Relaxed structures from a DFT study of the aqueous oxidation of the Ga-N bond of Ga(OH)2(H2O)-NH2 (a cluster model of GaN) by H2O2; 3 further explicit waters, multistep oxidation

They can include metastable forms and fragments. Learned potentials proposed many of the starting structures.

The reactants' complex (1 Ga, 14 H, 1 N and 8 O atoms, singlet), relaxed in B3LYP-D4 in a continuum of water:
24
pbc="F F F"
O 0.137 0.687 1.323
Ga 0.642 0.637 -0.466
O 2.416 0.116 -0.587
O 0.444 -1.742 2.448
N -0.462 -0.872 -1.147
O 1.27 -2.893 0.182
O 2.643 -2.453 0.09
O -2.654 0.702 1.035
O -2.586 2.079 -1.431
O 0.132 2.083 -1.498
H 0.533 1.422 1.815
H 0 -1.753 -0.868
H 1.134 -1.7 3.127
H 0.354 -0.811 2.107
H -1.404 -0.863 -0.742
H -0.561 -0.868 -2.167
H 0.983 -2.541 1.075
H 2.562 -1.495 -0.203
H -1.694 0.708 1.249
H 2.793 0.296 -1.462
H -2.923 2.986 -1.377
H -1.599 2.171 -1.485
H 0.542 2.911 -1.206
H -2.702 1.194 0.186

The products' complex (1 Ga, 14 H, 1 N and 8 O atoms, singlet), relaxed in B3LYP-D4 in a continuum of water:
24
pbc="F F F"
O -0.368 1.386 0.973
Ga -1.476 -0.12 0.921
O -3.267 0.294 1.155
O -1.102 -0.86 -0.763
N 1.236 1.84 -1.107
O 2.411 1.075 -1.075
O -0.99 -1.388 2.201
O 1.655 -1.8 2.061
O 1.571 -1.334 -0.651
O -0.57 0.682 -2.894
H -0.06 1.589 1.869
H -3.514 1.08 0.645
H 0.659 1.714 -0.21
H -1.666 -1.623 -0.96
H 0.624 1.555 -1.914
H 1.513 2.823 -1.212
H 2.106 0.115 -0.898
H -1.334 -1.168 3.079
H 1.833 -2.722 2.3
H 0.672 -1.68 2.189
H 0.588 -1.245 -0.755
H 1.688 -1.542 0.309
H -1.337 1.228 -3.123
H -0.872 0.102 -2.142

An intermediate (1 Ga, 14 H, 1 N and 8 O atoms, singlet), relaxed in B3LYP-D4 in a continuum of water:
24
pbc="F F F"
O 0.008 -0.103 2.805
Ga 0.129 -0.423 0.984
O 0.69 -2.095 0.462
O -1.417 0.019 -2.525
N 1.451 0.867 0.26
O -1.525 0.002 0.17
O -1.828 1.4 0.458
O 1.241 0.537 -2.61
O 2.261 -1.971 -1.802
O -2.446 0.979 3.075
H 0.197 -0.9 3.324
H -0.021 -2.754 0.48
H -1.494 -0.034 -1.535
H -1.637 -0.869 -2.844
H 1.254 1.823 0.573
H 1.444 0.864 -0.779
H 2.404 0.639 0.564
H -2.187 1.348 1.384
H 0.265 0.373 -2.691
H 1.479 1.136 -3.333
H 1.694 -2.067 -1.001
H 1.984 -1.111 -2.179
H -2.403 1.772 3.63
H -1.542 0.568 3.13
